Relaxed structures from a DFT study of these cases:
- Mo(CO)6 adsorbed on a full inhibitor layer of hexafluoroacetylacetone (enol) (bound by Hhfac + OH* → C5HO2F6* + H2O; 2.7 per nm²) on amorphous Al2O3 with 7.2 OH per nm²
- the reaction [C5HF6O2]* + Mo(CO)6 → [C5HF6O2]Mo(CO)5* + CO at a full inhibitor layer of hexafluoroacetylacetone (enol) (bound by Hhfac + OH* → C5HO2F6* + H2O; 2.7 per nm²) on amorphous Al2O3 with 7.2 OH per nm²
- the reaction Mo(CO)6 → Mo(CO)5* + CO at a full inhibitor layer of hexafluoroacetylacetone (enol) (bound by Hhfac + OH* → C5HO2F6* + H2O; 2.7 per nm²) on amorphous Al2O3 with 7.2 OH per nm²
- Mo(CO)6 adsorbed on a full inhibitor layer of hexafluoroacetylacetone (enol) (bound by Hhfac + OH* → C5HO2F6* + H2O; 2.7 per nm²), less one molecule per cell, on amorphous Al2O3 with 7.2 OH per nm²
- the reaction [C5HF6O2]* + Mo(CO)6 → [C5HF6O2]Mo(CO)5* + CO at a full inhibitor layer of hexafluoroacetylacetone (enol) (bound by Hhfac + OH* → C5HO2F6* + H2O; 2.7 per nm²), less one molecule per cell, on amorphous Al2O3 with 7.2 OH per nm²
- the reaction Mo(CO)6 → Mo(CO)5* + CO at a full inhibitor layer of hexafluoroacetylacetone (enol) (bound by Hhfac + OH* → C5HO2F6* + H2O; 2.7 per nm²), less one molecule per cell, on amorphous Al2O3 with 7.2 OH per nm²

They can include metastable forms and reference structures, such as a clean host or a free molecule. Learned potentials proposed many of the starting structures, and made any amorphous part.

A slab (Al36C21F18H14MoO70), relaxed in r2SCAN+rVV10 with the first 52 atoms held:
160
Lattice="10.3634 0 0 -0.0736 10.699 0 0 0 32.5" pbc="T T F"
H 0.559 4.656 6
H 9.607 0.713 6.199
H 5.632 10.403 6.731
O 0.467 5.129 6.829
O 9.748 10.666 6.761
H 9.216 6.821 7.071
O 5.081 10.394 7.52
H 5.85 3.325 7.611
H 1.074 0.032 7.696
O 8.667 6.339 7.703
O 9.895 2.857 7.856
O 7.309 9.059 7.923
O 7.394 1.112 8.008
O 5.21 2.731 8.013
O 2.407 3.369 8.13
Al 9.449 4.684 8.081
Al 1.776 5.05 8.104
O 2.843 6.349 8.106
Al 8.641 10.293 8.097
O 1.708 0.529 8.281
Al 1.059 2.227 8.485
Al 5.694 1.061 8.626
O 7.882 4.029 8.639
O 9.609 8.793 8.656
Al 8.473 2.212 8.85
Al 5.698 9.097 8.78
Al 8.071 7.672 8.858
O 3.776 9.044 9.201
Al 3.864 3.176 9.336
O 0.419 4.942 9.326
O 9.387 0.712 9.424
Al 3.141 7.388 9.432
O 4.031 1.361 9.509
O 6.329 7.542 9.528
Al 2.936 10.63 9.5
O 5.972 10.427 9.972
Al 6.879 4.149 10.114
O 0.801 2.328 10.245
O 5.134 4.168 10.174
Al 10.305 8.272 10.16
O 1.593 7.613 10.329
O 9.011 7.104 10.36
O 7.605 2.534 10.503
O 2.728 4.054 10.619
Al 0.226 0.58 10.739
O 4.096 6.629 10.674
Al 0.954 4.024 10.781
O 1.936 10.629 10.955
O 7.274 5.504 11.122
Al 5.875 6.843 11.183
O 9.971 9.604 11.252
Al 4.009 4.947 11.604
Al 8.875 5.935 11.706
Al 5.928 10.141 11.655
O 10.059 4.56 11.938
Al 8.037 1.824 12.083
Al 1.98 7.281 12.078
O 9.759 1.321 12.213
O 6.366 8.425 12.172
O 4.423 10.534 12.525
O 7 0.512 12.551
O 2.471 5.658 12.56
O 5.232 5.973 12.622
O 0.282 7.501 12.736
Al 2.565 10.4 12.719
O 4.52 3.584 12.787
Al 10.096 9.183 12.907
O 2.741 8.532 13.049
O 7.642 3.127 13.174
O 2.304 1.457 13.263
O 8.676 6.028 13.49
O 0.87 10.269 13.585
Al 0.395 1.266 13.715
Al 3.527 2.543 13.772
Al 6.038 3.334 13.797
Al 9.655 4.386 13.787
Al 7.002 8.432 13.845
O 8.734 8.927 13.995
Al 5.249 0.166 14.142
O 0.234 2.917 14.343
Al 2.294 5.396 14.298
Al 5.175 6.109 14.331
O 5.065 1.884 14.494
O 0.597 5.482 14.543
Al 10.027 6.981 14.482
H 1.631 3.347 14.759
O 2.603 3.709 14.765
O 6.538 9.927 14.774
O 6.023 4.678 14.936
O 3.522 6.577 14.858
O 6.503 7.114 14.855
Al 2.824 8.33 14.908
O 3.632 10.049 14.867
O 9.308 0.965 15.019
O 1.017 8.046 15.231
O 8.705 4.195 15.32
Al 8.271 10.233 15.298
Al 7.595 5.597 15.488
H 3.266 10.563 15.642
Al 9.367 2.628 15.802
O 8.917 6.844 15.899
H 0.861 8.251 16.184
H 8.659 7.685 16.36
O 2.475 0.939 16.531
O 3.05 8.424 16.723
O 8.433 9.342 16.741
O 0.321 2.829 17.032
O 8.078 2.213 17.068
F 4.937 0.28 17.208
F 1.916 5.668 17.236
O 7.237 5.231 17.291
F 5.637 8.369 17.261
C 3.011 1.684 17.364
H 9.153 9.417 17.381
C 1.284 3.415 17.604
F 5.262 2.352 17.752
F 10.223 5.314 17.811
C 4.42 1.317 17.878
C 2.52 2.892 17.894
C 3.37 8.363 17.943
O 0.475 8.754 17.867
C 1.102 4.894 17.998
C 4.818 7.958 18.223
C 7.995 2.449 18.317
F 4.879 6.603 18.262
C 7.579 4.919 18.443
H 3.2 3.501 18.472
F 7.722 7.25 18.833
F 7.206 0.292 18.853
F 9.352 0.622 18.854
C 1.151 8.749 18.901
C 7.828 3.644 18.984
C 2.545 8.555 19.026
F 4.372 0.981 19.179
C 8.163 1.173 19.157
F 1.446 5.123 19.275
F 5.259 8.423 19.395
C 7.725 6.081 19.459
H 2.978 8.521 20.015
H 7.923 3.605 20.06
F 8.877 5.968 20.144
F 9.461 8.919 20.117
C 0.418 8.969 20.249
O 0.351 2.64 20.444
O 4.758 3.871 20.381
F 6.728 6.061 20.357
F 8.124 1.381 20.477
F 0.744 10.178 20.76
C 1.22 2.645 21.187
C 4.033 3.457 21.163
F 0.783 8.044 21.152
O 3.602 10.445 21.868
C 3.331 0.805 22.112
Mo 2.734 2.724 22.562
C 2.154 4.65 22.988
O 1.834 5.723 23.206
C 1.43 1.977 23.971
C 4.211 2.851 23.99
O 0.705 1.564 24.748
O 5.023 2.928 24.787

A slab (Al36C21F18H14MoO70), relaxed in r2SCAN+rVV10 with the first 52 atoms held:
160
Lattice="10.3634 0 0 -0.0736 10.699 0 0 0 32.5" pbc="T T F"
H 0.559 4.656 6
H 9.607 0.713 6.199
H 5.632 10.403 6.731
O 0.467 5.129 6.829
O 9.748 10.666 6.761
H 9.216 6.821 7.071
O 5.081 10.394 7.52
H 5.85 3.325 7.611
H 1.074 0.032 7.696
O 8.667 6.339 7.703
O 9.895 2.857 7.856
O 7.309 9.059 7.923
O 7.394 1.112 8.008
O 5.21 2.731 8.013
O 2.407 3.369 8.13
Al 9.449 4.684 8.081
Al 1.776 5.05 8.104
O 2.843 6.349 8.106
Al 8.641 10.293 8.097
O 1.708 0.529 8.281
Al 1.059 2.227 8.485
Al 5.694 1.061 8.626
O 7.882 4.029 8.639
O 9.609 8.793 8.656
Al 8.473 2.212 8.85
Al 5.698 9.097 8.78
Al 8.071 7.672 8.858
O 3.776 9.044 9.201
Al 3.864 3.176 9.336
O 0.419 4.942 9.326
O 9.387 0.712 9.424
Al 3.141 7.388 9.432
O 4.031 1.361 9.509
O 6.329 7.542 9.528
Al 2.936 10.63 9.5
O 5.972 10.427 9.972
Al 6.879 4.149 10.114
O 0.801 2.328 10.245
O 5.134 4.168 10.174
Al 10.305 8.272 10.16
O 1.593 7.613 10.329
O 9.011 7.104 10.36
O 7.605 2.534 10.503
O 2.728 4.054 10.619
Al 0.226 0.58 10.739
O 4.096 6.629 10.674
Al 0.954 4.024 10.781
O 1.936 10.629 10.955
O 7.274 5.504 11.122
Al 5.875 6.843 11.183
O 9.971 9.604 11.252
Al 4.009 4.947 11.604
Al 8.875 5.936 11.706
Al 5.926 10.14 11.654
O 10.061 4.563 11.938
Al 8.034 1.824 12.084
Al 1.982 7.282 12.079
O 9.756 1.32 12.211
O 6.367 8.426 12.172
O 4.422 10.535 12.523
O 6.994 0.512 12.554
O 2.471 5.658 12.562
O 5.233 5.973 12.621
O 0.286 7.503 12.738
Al 2.566 10.401 12.719
O 4.516 3.587 12.792
Al 10.098 9.184 12.907
O 2.744 8.533 13.05
O 7.637 3.127 13.174
O 2.305 1.458 13.265
O 8.681 6.032 13.491
O 0.87 10.271 13.585
Al 0.394 1.269 13.71
Al 3.527 2.543 13.778
Al 6.036 3.335 13.8
Al 9.662 4.394 13.787
Al 7.006 8.434 13.843
O 8.738 8.928 13.997
Al 5.256 0.167 14.137
O 0.232 2.921 14.331
Al 2.298 5.395 14.3
Al 5.177 6.11 14.33
O 5.067 1.883 14.494
O 0.602 5.487 14.549
Al 10.033 6.987 14.485
H 1.634 3.348 14.768
O 2.603 3.708 14.776
O 6.543 9.927 14.774
O 6.026 4.681 14.938
O 3.525 6.576 14.857
O 6.506 7.115 14.85
Al 2.831 8.331 14.91
O 3.648 10.044 14.871
O 9.302 0.97 15.013
O 1.024 8.049 15.233
O 8.706 4.201 15.318
Al 8.274 10.234 15.298
Al 7.597 5.604 15.482
H 3.289 10.559 15.652
Al 9.366 2.631 15.791
O 8.918 6.852 15.898
H 0.871 8.251 16.188
H 8.661 7.69 16.362
O 2.511 0.905 16.551
O 3.058 8.412 16.724
O 8.439 9.358 16.75
O 0.345 2.789 16.994
O 8.093 2.246 17.086
F 5.643 8.378 17.226
F 4.973 0.267 17.257
O 7.24 5.254 17.296
F 1.987 5.603 17.331
C 3.024 1.644 17.402
H 9.168 9.425 17.381
C 1.281 3.361 17.622
F 5.275 2.372 17.664
F 10.249 5.288 17.724
C 4.459 1.331 17.886
C 3.388 8.393 17.942
O 0.488 8.748 17.864
C 2.497 2.822 17.963
C 1.099 4.839 18.015
C 4.843 8.017 18.224
C 8.077 2.501 18.333
F 4.918 6.669 18.341
C 7.619 4.965 18.441
H 3.151 3.421 18.579
F 9.522 0.721 18.802
F 7.728 7.305 18.805
C 1.165 8.773 18.897
F 7.389 0.343 18.988
C 7.909 3.701 18.991
C 2.563 8.605 19.022
F 4.47 1.075 19.205
C 8.347 1.251 19.186
F 1.333 5.039 19.318
C 7.79 6.144 19.438
F 5.298 8.554 19.36
O 4.733 4.205 19.934
H 2.998 8.597 20.011
H 8.064 3.684 20.061
F 8.975 6.059 20.064
F 9.476 9.02 20.101
C 0.434 9 20.243
F 6.839 6.111 20.388
F 8.42 1.499 20.5
F 0.818 10.169 20.792
C 4.869 3.698 20.951
F 0.744 8.026 21.118
O 5.794 10.683 21.659
C 5.595 1.022 22.041
O 2.006 1.987 22.602
C 3.098 2.3 22.7
O 8.14 3.764 22.744
Mo 5.075 2.868 22.8
C 7.047 3.435 22.795
C 4.541 4.68 23.603
O 4.246 5.69 24.045
C 5.242 2.103 24.708
O 5.332 1.694 25.769

A slab (Al36C21F18H14MoO70), relaxed in r2SCAN+rVV10 with the first 52 atoms held:
160
Lattice="10.3634 0 0 -0.0736 10.699 0 0 0 32.5" pbc="T T F"
H 0.559 4.656 6
H 9.607 0.713 6.199
H 5.632 10.403 6.731
O 0.467 5.129 6.829
O 9.748 10.666 6.761
H 9.216 6.821 7.071
O 5.081 10.394 7.52
H 5.85 3.325 7.611
H 1.074 0.032 7.696
O 8.667 6.339 7.703
O 9.895 2.857 7.856
O 7.309 9.059 7.923
O 7.394 1.112 8.008
O 5.21 2.731 8.013
O 2.407 3.369 8.13
Al 9.449 4.684 8.081
Al 1.776 5.05 8.104
O 2.843 6.349 8.106
Al 8.641 10.293 8.097
O 1.708 0.529 8.281
Al 1.059 2.227 8.485
Al 5.694 1.061 8.626
O 7.882 4.029 8.639
O 9.609 8.793 8.656
Al 8.473 2.212 8.85
Al 5.698 9.097 8.78
Al 8.071 7.672 8.858
O 3.776 9.044 9.201
Al 3.864 3.176 9.336
O 0.419 4.942 9.326
O 9.387 0.712 9.424
Al 3.141 7.388 9.432
O 4.031 1.361 9.509
O 6.329 7.542 9.528
Al 2.936 10.63 9.5
O 5.972 10.427 9.972
Al 6.879 4.149 10.114
O 0.801 2.328 10.245
O 5.134 4.168 10.174
Al 10.305 8.272 10.16
O 1.593 7.613 10.329
O 9.011 7.104 10.36
O 7.605 2.534 10.503
O 2.728 4.054 10.619
Al 0.226 0.58 10.739
O 4.096 6.629 10.674
Al 0.954 4.024 10.781
O 1.936 10.629 10.955
O 7.274 5.504 11.122
Al 5.875 6.843 11.183
O 9.971 9.604 11.252
Al 4.009 4.947 11.604
Al 8.876 5.935 11.706
Al 5.925 10.14 11.653
O 10.059 4.56 11.938
Al 8.034 1.825 12.085
Al 1.981 7.281 12.078
O 9.755 1.319 12.213
O 6.368 8.427 12.173
O 4.421 10.535 12.519
O 6.984 0.519 12.559
O 2.471 5.658 12.56
O 5.233 5.974 12.622
O 0.284 7.502 12.736
Al 2.567 10.401 12.719
O 4.52 3.586 12.787
Al 10.099 9.183 12.907
O 2.743 8.532 13.047
O 7.642 3.13 13.174
O 2.303 1.459 13.261
O 8.678 6.03 13.49
O 0.871 10.27 13.585
Al 0.395 1.267 13.714
Al 3.528 2.544 13.771
Al 6.038 3.337 13.798
Al 9.656 4.388 13.787
Al 7.005 8.432 13.846
O 8.737 8.928 13.995
Al 5.263 0.173 14.129
O 0.234 2.918 14.342
Al 2.295 5.397 14.298
Al 5.177 6.111 14.331
O 5.066 1.887 14.492
O 0.598 5.484 14.543
Al 10.029 6.983 14.482
H 1.632 3.348 14.759
O 2.603 3.71 14.765
O 6.542 9.927 14.775
O 6.024 4.68 14.938
O 3.523 6.578 14.857
O 6.505 7.115 14.855
Al 2.829 8.333 14.905
O 3.639 10.052 14.858
O 9.309 0.966 15.019
O 1.021 8.048 15.231
O 8.705 4.196 15.321
Al 8.275 10.233 15.3
Al 7.597 5.599 15.488
H 3.277 10.565 15.634
Al 9.367 2.629 15.801
O 8.919 6.846 15.898
H 0.867 8.252 16.184
H 8.663 7.686 16.361
O 2.478 0.94 16.526
O 3.058 8.429 16.72
O 8.442 9.342 16.743
O 0.32 2.829 17.032
O 8.08 2.214 17.069
F 4.941 0.284 17.199
F 1.923 5.668 17.237
O 7.239 5.237 17.292
F 5.646 8.372 17.254
C 3.014 1.687 17.355
H 9.162 9.418 17.382
C 1.285 3.416 17.601
F 5.267 2.362 17.719
F 10.227 5.317 17.803
C 4.428 1.327 17.863
C 2.522 2.894 17.888
C 3.38 8.37 17.94
O 0.483 8.759 17.871
C 1.104 4.895 17.995
C 4.828 7.967 18.22
C 7.996 2.453 18.317
F 4.889 6.612 18.266
C 7.585 4.924 18.443
H 3.204 3.506 18.461
F 7.21 0.292 18.846
F 7.732 7.255 18.834
F 9.355 0.631 18.867
C 1.162 8.755 18.903
C 7.833 3.648 18.983
C 2.556 8.563 19.024
F 4.39 1.004 19.167
C 8.161 1.177 19.158
F 1.443 5.122 19.274
F 5.271 8.439 19.388
C 7.737 6.086 19.459
H 2.991 8.531 20.012
H 7.929 3.609 20.059
F 8.892 5.971 20.138
F 9.477 8.924 20.127
O 4.752 3.914 20.32
C 0.434 8.979 20.253
F 6.744 6.066 20.362
F 8.108 1.385 20.478
O 0.359 2.643 20.48
F 0.758 10.192 20.757
C 4.045 3.493 21.116
C 1.244 2.656 21.204
F 0.806 8.06 21.159
O 3.642 10.472 21.834
C 3.375 0.834 22.079
Mo 2.788 2.751 22.546
C 2.214 4.676 22.987
O 1.897 5.748 23.211
C 4.301 2.885 23.933
C 1.527 2.012 23.999
O 5.143 2.966 24.699
O 0.828 1.597 24.798

A slab (Al36C21F18H14MoO70), relaxed in r2SCAN+rVV10 with the first 52 atoms held:
160
Lattice="10.3634 0 0 -0.0736 10.699 0 0 0 32.5" pbc="T T F"
H 0.559 4.656 6
H 9.607 0.713 6.199
H 5.632 10.403 6.731
O 0.467 5.129 6.829
O 9.748 10.666 6.761
H 9.216 6.821 7.071
O 5.081 10.394 7.52
H 5.85 3.325 7.611
H 1.074 0.032 7.696
O 8.667 6.339 7.703
O 9.895 2.857 7.856
O 7.309 9.059 7.923
O 7.394 1.112 8.008
O 5.21 2.731 8.013
O 2.407 3.369 8.13
Al 9.449 4.684 8.081
Al 1.776 5.05 8.104
O 2.843 6.349 8.106
Al 8.641 10.293 8.097
O 1.708 0.529 8.281
Al 1.059 2.227 8.485
Al 5.694 1.061 8.626
O 7.882 4.029 8.639
O 9.609 8.793 8.656
Al 8.473 2.212 8.85
Al 5.698 9.097 8.78
Al 8.071 7.672 8.858
O 3.776 9.044 9.201
Al 3.864 3.176 9.336
O 0.419 4.942 9.326
O 9.387 0.712 9.424
Al 3.141 7.388 9.432
O 4.031 1.361 9.509
O 6.329 7.542 9.528
Al 2.936 10.63 9.5
O 5.972 10.427 9.972
Al 6.879 4.149 10.114
O 0.801 2.328 10.245
O 5.134 4.168 10.174
Al 10.305 8.272 10.16
O 1.593 7.613 10.329
O 9.011 7.104 10.36
O 7.605 2.534 10.503
O 2.728 4.054 10.619
Al 0.226 0.58 10.739
O 4.096 6.629 10.674
Al 0.954 4.024 10.781
O 1.936 10.629 10.955
O 7.274 5.504 11.122
Al 5.875 6.843 11.183
O 9.971 9.604 11.252
Al 4.009 4.947 11.604
Al 5.93 10.133 11.646
Al 8.877 5.933 11.7
O 10.051 4.556 11.93
Al 8.028 1.828 12.089
Al 1.981 7.277 12.073
O 9.745 1.311 12.212
O 6.386 8.431 12.181
O 4.428 10.541 12.486
O 6.954 0.534 12.581
O 2.476 5.66 12.565
O 5.232 5.988 12.63
O 0.276 7.493 12.716
Al 2.584 10.413 12.722
O 4.515 3.595 12.789
Al 10.114 9.18 12.908
O 2.734 8.537 13.035
O 7.646 3.147 13.165
O 2.306 1.471 13.253
O 8.663 6.026 13.482
O 0.877 10.276 13.589
Al 0.398 1.274 13.707
Al 3.532 2.548 13.785
Al 6.039 3.354 13.79
Al 9.635 4.37 13.779
Al 7.015 8.428 13.86
O 8.76 8.909 14.018
Al 5.319 0.198 14.081
O 0.226 2.918 14.328
Al 2.288 5.402 14.305
Al 5.17 6.127 14.343
Al 10.005 6.959 14.45
O 5.087 1.899 14.48
O 0.586 5.474 14.517
H 1.641 3.353 14.778
O 2.606 3.715 14.779
O 6.573 9.932 14.792
O 3.679 10.074 14.794
O 6.016 4.689 14.936
O 3.511 6.597 14.867
O 6.507 7.122 14.876
Al 2.836 8.365 14.887
O 9.294 0.972 15.007
O 1.001 8.035 15.182
O 8.696 4.184 15.326
Al 8.308 10.22 15.305
Al 7.584 5.584 15.511
H 3.343 10.574 15.594
Al 9.375 2.623 15.809
O 8.936 6.811 15.902
H 0.804 8.268 16.099
H 8.733 7.636 16.402
O 2.551 0.928 16.493
O 3.007 8.608 16.668
O 8.699 9.329 16.726
O 0.385 2.721 16.972
O 8.12 2.218 17.118
F 4.976 0.208 17.222
F 1.831 5.542 17.193
O 7.196 5.236 17.292
C 3.032 1.586 17.427
F 5.197 7.662 17.436
C 1.294 3.291 17.647
H 8.454 9.578 17.619
F 10.174 5.144 17.854
C 2.969 8.269 17.902
C 4.409 1.157 17.986
F 5.254 2.199 18.032
C 2.5 2.749 18.022
C 1.076 4.765 18.018
H 1.096 9.127 18.248
C 8.01 2.479 18.361
C 4.264 7.605 18.402
C 7.518 4.939 18.456
H 3.122 3.302 18.713
F 4.092 6.306 18.697
C 1.893 8.55 18.706
F 7.422 0.237 18.842
F 7.621 7.281 18.817
C 7.787 3.674 19.011
F 9.503 0.808 19.058
F 4.287 0.667 19.223
C 8.24 1.237 19.239
F 1.445 5.037 19.267
C 7.6 6.114 19.463
F 4.759 8.229 19.473
F 9.757 8.752 19.865
H 7.851 3.648 20.091
C 1.702 8.132 20.051
F 8.709 6.021 20.206
F 6.546 6.096 20.284
F 8.044 1.436 20.534
O 4.426 3.941 20.631
O 2.45 7.394 20.693
C 0.427 8.675 20.733
C 3.911 4.777 21.236
F 0.644 9.919 21.198
F 0.049 7.909 21.75
O 3.338 1.002 22.161
O 0.308 4.483 22.236
C 3.46 10.592 22.181
C 1.272 5.099 22.308
Mo 3.021 6.15 22.432
C 4.801 7.174 22.581
O 5.801 7.712 22.705
C 2.172 7.439 23.8
C 3.57 5.012 23.936
O 1.727 8.106 24.613
O 3.891 4.336 24.811

A slab (Al36C20F18H14MoO69), relaxed in r2SCAN+rVV10 with the first 52 atoms held:
158
Lattice="10.3634 0 0 -0.0736 10.699 0 0 0 32.5" pbc="T T F"
H 0.559 4.656 6
H 9.607 0.713 6.199
H 5.632 10.403 6.731
O 0.467 5.129 6.829
O 9.748 10.666 6.761
H 9.216 6.821 7.071
O 5.081 10.394 7.52
H 5.85 3.325 7.611
H 1.074 0.032 7.696
O 8.667 6.339 7.703
O 9.895 2.857 7.856
O 7.309 9.059 7.923
O 7.394 1.112 8.008
O 5.21 2.731 8.013
O 2.407 3.369 8.13
Al 9.449 4.684 8.081
Al 1.776 5.05 8.104
O 2.843 6.349 8.106
Al 8.641 10.293 8.097
O 1.708 0.529 8.281
Al 1.059 2.227 8.485
Al 5.694 1.061 8.626
O 7.882 4.029 8.639
O 9.609 8.793 8.656
Al 8.473 2.212 8.85
Al 5.698 9.097 8.78
Al 8.071 7.672 8.858
O 3.776 9.044 9.201
Al 3.864 3.176 9.336
O 0.419 4.942 9.326
O 9.387 0.712 9.424
Al 3.141 7.388 9.432
O 4.031 1.361 9.509
O 6.329 7.542 9.528
Al 2.936 10.63 9.5
O 5.972 10.427 9.972
Al 6.879 4.149 10.114
O 0.801 2.328 10.245
O 5.134 4.168 10.174
Al 10.305 8.272 10.16
O 1.593 7.613 10.329
O 9.011 7.104 10.36
O 7.605 2.534 10.503
O 2.728 4.054 10.619
Al 0.226 0.58 10.739
O 4.096 6.629 10.674
Al 0.954 4.024 10.781
O 1.936 10.629 10.955
O 7.274 5.504 11.122
Al 5.875 6.843 11.183
O 9.971 9.604 11.252
Al 4.009 4.947 11.604
Al 5.929 10.133 11.646
Al 8.877 5.933 11.7
O 10.051 4.556 11.93
Al 8.028 1.828 12.089
Al 1.982 7.277 12.074
O 9.744 1.311 12.211
O 6.386 8.431 12.181
O 4.427 10.541 12.487
O 6.952 0.535 12.582
O 2.476 5.66 12.565
O 5.232 5.988 12.63
O 0.277 7.493 12.716
Al 2.583 10.413 12.721
O 4.516 3.594 12.79
Al 10.115 9.18 12.908
O 2.734 8.538 13.035
O 7.647 3.148 13.165
O 2.307 1.47 13.254
O 8.663 6.027 13.481
O 0.877 10.276 13.589
Al 0.398 1.274 13.707
Al 3.532 2.547 13.786
Al 6.039 3.354 13.791
Al 9.634 4.37 13.778
Al 7.016 8.428 13.86
O 8.761 8.909 14.019
Al 5.321 0.198 14.082
O 0.225 2.918 14.326
Al 2.288 5.402 14.305
Al 5.17 6.127 14.343
Al 10.005 6.959 14.449
O 5.087 1.899 14.481
O 0.586 5.474 14.516
H 1.641 3.353 14.777
O 2.606 3.715 14.779
O 6.576 9.933 14.792
O 3.685 10.07 14.801
O 6.017 4.689 14.937
O 3.511 6.597 14.867
O 6.507 7.122 14.876
Al 2.837 8.364 14.888
O 9.294 0.973 15.008
O 1.001 8.036 15.181
O 8.696 4.184 15.326
Al 8.31 10.22 15.305
Al 7.584 5.584 15.513
H 3.352 10.567 15.603
Al 9.377 2.624 15.809
O 8.936 6.811 15.902
H 0.803 8.271 16.097
H 8.734 7.636 16.403
O 2.558 0.923 16.501
O 3.004 8.601 16.671
O 8.702 9.329 16.727
O 0.391 2.721 16.967
O 8.122 2.224 17.12
F 1.833 5.543 17.182
F 4.974 0.195 17.251
O 7.196 5.237 17.294
C 3.035 1.581 17.437
F 5.189 7.64 17.433
C 1.299 3.292 17.642
H 8.461 9.581 17.62
F 10.178 5.144 17.846
C 2.964 8.257 17.903
C 4.401 1.14 18.015
C 2.505 2.751 18.021
C 1.08 4.767 18.009
F 5.252 2.177 18.083
H 1.092 9.116 18.25
C 8.02 2.485 18.364
C 4.258 7.59 18.402
C 7.52 4.943 18.458
H 3.125 3.306 18.712
F 4.084 6.294 18.703
C 1.888 8.537 18.707
F 7.622 7.286 18.814
F 7.447 0.241 18.855
F 9.529 0.822 19.042
C 7.793 3.68 19.014
F 4.254 0.641 19.245
C 8.266 1.245 19.241
F 1.45 5.043 19.257
C 7.603 6.12 19.462
F 4.759 8.217 19.469
F 9.765 8.792 19.881
H 7.863 3.654 20.093
C 1.699 8.126 20.054
F 8.715 6.03 20.203
F 6.552 6.103 20.287
F 8.088 1.445 20.537
O 4.424 3.941 20.642
O 2.45 7.391 20.7
C 0.435 8.682 20.744
C 3.902 4.773 21.245
F 0.684 9.911 21.228
F 0.043 7.907 21.749
O 0.289 4.467 22.19
C 1.251 5.084 22.283
Mo 2.997 6.135 22.442
C 4.777 7.151 22.621
O 5.782 7.679 22.756
C 2.117 7.385 23.827
C 3.528 4.985 23.945
O 1.649 8.012 24.659
O 3.837 4.305 24.821

A slab (Al36C16F12H14MoO69), relaxed in r2SCAN+rVV10 with the first 52 atoms held:
148
Lattice="10.3634 0 0 -0.0736 10.699 0 0 0 35" pbc="T T F"
H 0.559 4.656 6
H 9.607 0.713 6.199
H 5.632 10.403 6.731
O 0.467 5.129 6.829
O 9.748 10.666 6.761
H 9.216 6.821 7.071
O 5.081 10.394 7.52
H 5.85 3.325 7.611
H 1.074 0.032 7.696
O 8.667 6.339 7.703
O 9.895 2.857 7.856
O 7.309 9.059 7.923
O 7.394 1.112 8.008
O 5.21 2.731 8.013
O 2.407 3.369 8.13
Al 9.449 4.684 8.081
Al 1.776 5.05 8.104
O 2.843 6.349 8.106
Al 8.641 10.293 8.097
O 1.708 0.529 8.281
Al 1.059 2.227 8.485
Al 5.694 1.061 8.626
O 7.882 4.029 8.639
O 9.609 8.793 8.656
Al 8.473 2.212 8.85
Al 5.698 9.097 8.78
Al 8.071 7.672 8.858
O 3.776 9.044 9.201
Al 3.864 3.176 9.336
O 0.419 4.942 9.326
O 9.387 0.712 9.424
Al 3.141 7.388 9.432
O 4.031 1.361 9.509
O 6.329 7.542 9.528
Al 2.936 10.63 9.5
O 5.972 10.427 9.972
Al 6.879 4.149 10.114
O 0.801 2.328 10.245
O 5.134 4.168 10.174
Al 10.305 8.272 10.16
O 1.593 7.613 10.329
O 9.011 7.104 10.36
O 7.605 2.534 10.503
O 2.728 4.054 10.619
Al 0.226 0.58 10.739
O 4.096 6.629 10.674
Al 0.954 4.024 10.781
O 1.936 10.629 10.955
O 7.274 5.504 11.122
Al 5.875 6.843 11.183
O 9.971 9.604 11.252
Al 4.009 4.947 11.604
Al 5.901 10.119 11.642
Al 8.887 5.942 11.723
O 10.064 4.563 11.959
Al 8.016 1.813 12.091
Al 1.977 7.258 12.063
O 9.736 1.31 12.207
O 6.369 8.447 12.208
O 4.392 10.542 12.481
O 6.896 0.548 12.576
O 2.468 5.638 12.56
O 5.233 5.97 12.619
O 0.273 7.43 12.673
Al 2.557 10.391 12.695
O 4.497 3.591 12.8
Al 10.097 9.14 12.899
O 2.748 8.512 13.02
O 7.623 3.099 13.208
O 2.29 1.451 13.275
O 8.615 5.927 13.539
O 0.896 10.23 13.529
Al 0.386 1.214 13.717
Al 3.497 2.55 13.785
Al 6.014 3.342 13.8
Al 9.685 4.373 13.828
Al 7.068 8.52 13.894
Al 5.3 0.217 14.046
O 8.816 8.629 13.951
O 0.198 2.891 14.348
Al 2.256 5.408 14.294
Al 5.154 6.152 14.321
O 5.043 1.903 14.504
Al 9.963 7.067 14.476
O 0.559 5.533 14.558
H 1.619 3.344 14.805
O 2.574 3.722 14.786
O 3.495 6.583 14.844
O 6.489 7.161 14.832
O 3.706 10.02 14.839
O 6.564 10.008 14.798
O 6.038 4.718 14.919
Al 2.824 8.343 14.867
O 9.41 0.832 14.951
Al 7.646 5.645 15.205
O 1.019 8.075 15.199
O 8.668 4.163 15.393
H 3.371 10.533 15.619
Al 9.253 2.512 15.709
Al 7.991 10.666 15.707
O 8.883 6.809 15.944
H 0.806 8.542 16.04
H 8.556 7.659 16.327
O 7.746 1.632 16.43
O 2.535 0.956 16.47
O 3.078 8.452 16.703
O 8.272 9.374 16.815
H 7.041 1.96 16.991
O 0.114 2.547 17.055
F 4.95 0.37 17.335
H 9.083 9.488 17.333
C 2.948 1.686 17.375
F 1.333 5.543 17.498
O 7.003 5.501 17.5
O 0.53 9.511 17.495
F 4.248 6.141 17.583
C 1.015 3.195 17.668
F 5.176 2.463 17.861
C 2.307 2.805 17.943
C 3.07 8.162 17.931
C 4.351 1.386 17.967
F 9.727 4.854 18.073
C 0.662 4.597 18.187
F 5.388 7.858 18.262
C 4.204 7.235 18.363
H 2.883 3.431 18.612
C 7.078 5.486 18.646
C 1.06 9.372 18.604
C 2.221 8.633 18.908
F 4.272 1.077 19.265
F 1.007 4.736 19.481
F 4.06 6.807 19.628
F 0.776 0.73 19.681
F 9.405 10.032 19.678
C 0.374 10.125 19.765
H 2.441 8.413 19.94
O 8.751 2.541 19.974
C 8.23 3.521 20.24
O 9.958 7.048 20.417
C 9.039 6.38 20.517
O 4.426 3.897 20.738
C 5.46 4.38 20.73
Mo 7.297 5.301 20.658
F 0.744 9.695 20.978
C 6.437 7.12 21.108
O 6.013 8.141 21.387
C 7.617 4.951 22.668
O 7.814 4.733 23.77
